Relaxed structures: R-3m Y2C(0001) on P63/mmc MoS2(0001)

3 cells of Y2C(0001) on 4 of MoS2(0001), with [1-100] along [11-20]; the film is strained by +1.5% and +1.5% in the plane and −0.8% along its normal. The learned potential PET-MAD placed the film on the substrate, for up to three pairs of terminations. DFT then relaxed up to 6 Å on each side of the interface, with the rest of the substrate held and the rest of the film rigid, and the same atoms of each slab alone.

The interface (6 C, 16 Mo, 32 S and 12 Y atoms), relaxed in r2SCAN+rVV10:
66
Lattice="6.3495 0 0 -3.1748 5.4989 0 0 0 46.08" pbc="T T F"
S 1.586 0.918 6.72
S 4.761 0.918 6.72
S -0.001 3.667 6.72
S 3.174 3.667 6.72
Mo -0.002 1.833 8.276
Mo 3.173 1.833 8.276
Mo -1.59 4.583 8.276
Mo 1.585 4.583 8.276
S 1.585 0.918 9.832
S 4.76 0.918 9.832
S -0.002 3.668 9.832
S 3.173 3.668 9.832
S 0 1.833 12.881
S 3.175 1.833 12.881
S -1.587 4.582 12.881
S 1.587 4.582 12.881
Mo 1.587 0.916 14.437
Mo 4.762 0.916 14.437
Mo 0 3.666 14.437
Mo 3.175 3.666 14.437
S 0 1.833 15.993
S 3.175 1.833 15.993
S -1.587 4.582 15.993
S 1.587 4.582 15.993
S 1.587 0.916 19.083
S 4.762 0.916 19.083
S 0 3.666 19.083
S 3.175 3.666 19.083
Mo 0 1.833 20.638
Mo 3.175 1.833 20.638
Mo -1.587 4.582 20.638
Mo 1.587 4.582 20.638
S 1.587 0.916 22.194
S 4.762 0.916 22.194
S 0 3.666 22.194
S 3.175 3.666 22.194
S 0.003 1.835 25.305
S 3.166 1.873 25.276
S -1.615 4.56 25.268
S 1.622 4.573 25.29
Mo 1.66 0.862 26.816
Mo 4.689 0.897 26.821
Mo -0.006 3.746 26.82
Mo 3.189 3.668 26.9
S 0.008 1.832 28.261
S 3.155 1.833 28.531
S -1.569 4.564 28.539
S 1.595 4.605 28.523
Y 3.168 0.004 30.84
Y 3.169 3.669 30.799
Y -0.01 1.839 30.941
C 1.056 0.005 32.136
C 4.224 1.838 32.138
C 1.051 3.675 32.136
Y 2.121 1.837 33.513
Y -1.074 3.682 33.514
Y 2.102 5.491 33.513
Y 4.21 1.809 36.817
Y 1.035 3.642 36.817
Y -2.14 5.474 36.817
C 2.089 1.808 38.196
C -1.086 3.641 38.196
C 2.089 5.474 38.196
Y -0.024 1.809 39.464
Y 3.151 3.642 39.464
Y -0.024 5.475 39.464

The strained slab of R-3m Y2C(0001) alone (6 C and 12 Y atoms), relaxed in r2SCAN+rVV10:
18
Lattice="6.3495 0 0 -3.1748 5.4989 0 0 0 22.4" pbc="T T F"
Y 3.174 0.035 6.95
Y -0.001 1.868 6.95
Y 3.174 3.701 6.95
C 1.057 0.035 8.129
C 4.232 1.868 8.129
C 1.057 3.701 8.129
Y 5.289 0.035 9.59
Y 2.115 1.868 9.59
Y -1.06 3.7 9.59
Y 1.034 0.023 12.878
Y 4.209 1.856 12.878
Y 1.034 3.689 12.878
C 5.263 0.023 14.257
C 2.088 1.856 14.257
C -1.086 3.689 14.257
Y 3.151 0.024 15.525
Y -0.024 1.857 15.525
Y 3.15 3.69 15.525
